Relaxed structures: W3VSe8

In W3VSe8, one Se atom in 24 (site 3 of 4) was replaced by Sb or I. All runs used one cell of 36 atoms, in which the atoms and the lattice relaxed.

Sb substituting for Se (site 3 of 4) in W3VSe8 (P-6m2), 1 in 24, spin-polarized, relaxed in rev-vdW-DF2 (VASP):
{"group": "P31m", "cell": {"a": 5.753, "c": 25.875}, "sites": [["Sb", "1a", 0, 0, 0.1701], ["Se", "1a", 0, 0, 0.3091], ["Se", "1a", 0, 0, 0.6904], ["Se", "1a", 0, 0, 0.8202], ["Se", "2b", "1/3", "2/3", 0.181], ["Se", "2b", "1/3", "2/3", 0.3115], ["Se", "2b", "1/3", "2/3", 0.6904], ["Se", "2b", "1/3", "2/3", 0.8202], ["Se", "3c", 0, 0.3334, 0.9389], ["Se", "3c", 0, 0.3335, 0.0616], ["Se", "3c", 0, 0.6667, 0.5645], ["Se", "3c", 0, 0.6668, 0.4348], ["V", "3c", 0, 0.6671, 0.0005], ["W", "3c", 0, 0.3333, 0.7553], ["W", "3c", 0, 0.3334, 0.4997], ["W", "3c", 0, 0.3372, 0.2459]]}

I substituting for Se (site 3 of 4) in W3VSe8 (P-6m2), 1 in 24, spin-polarized, relaxed in rev-vdW-DF2 (VASP):
{"group": "P31m", "cell": {"a": 5.745, "c": 26.016}, "sites": [["I", "1a", 0, 0, 0.8286], ["Se", "1a", 0, 0, 0.1803], ["Se", "1a", 0, 0, 0.3095], ["Se", "1a", 0, 0, 0.6919], ["Se", "2b", "1/3", "2/3", 0.1803], ["Se", "2b", "1/3", "2/3", 0.3095], ["Se", "2b", "1/3", "2/3", 0.6876], ["Se", "2b", "1/3", "2/3", 0.8199], ["Se", "3c", 0, 0.3331, 0.5639], ["Se", "3c", 0, 0.3333, 0.4346], ["Se", "3c", 0, 0.6653, 0.9398], ["Se", "3c", 0, 0.6664, 0.0615], ["V", "3c", 0, 0.3328, 0.0008], ["W", "3c", 0, 0.6524, 0.7535], ["W", "3c", 0, 0.6666, 0.4993], ["W", "3c", 0, 0.6666, 0.245]]}
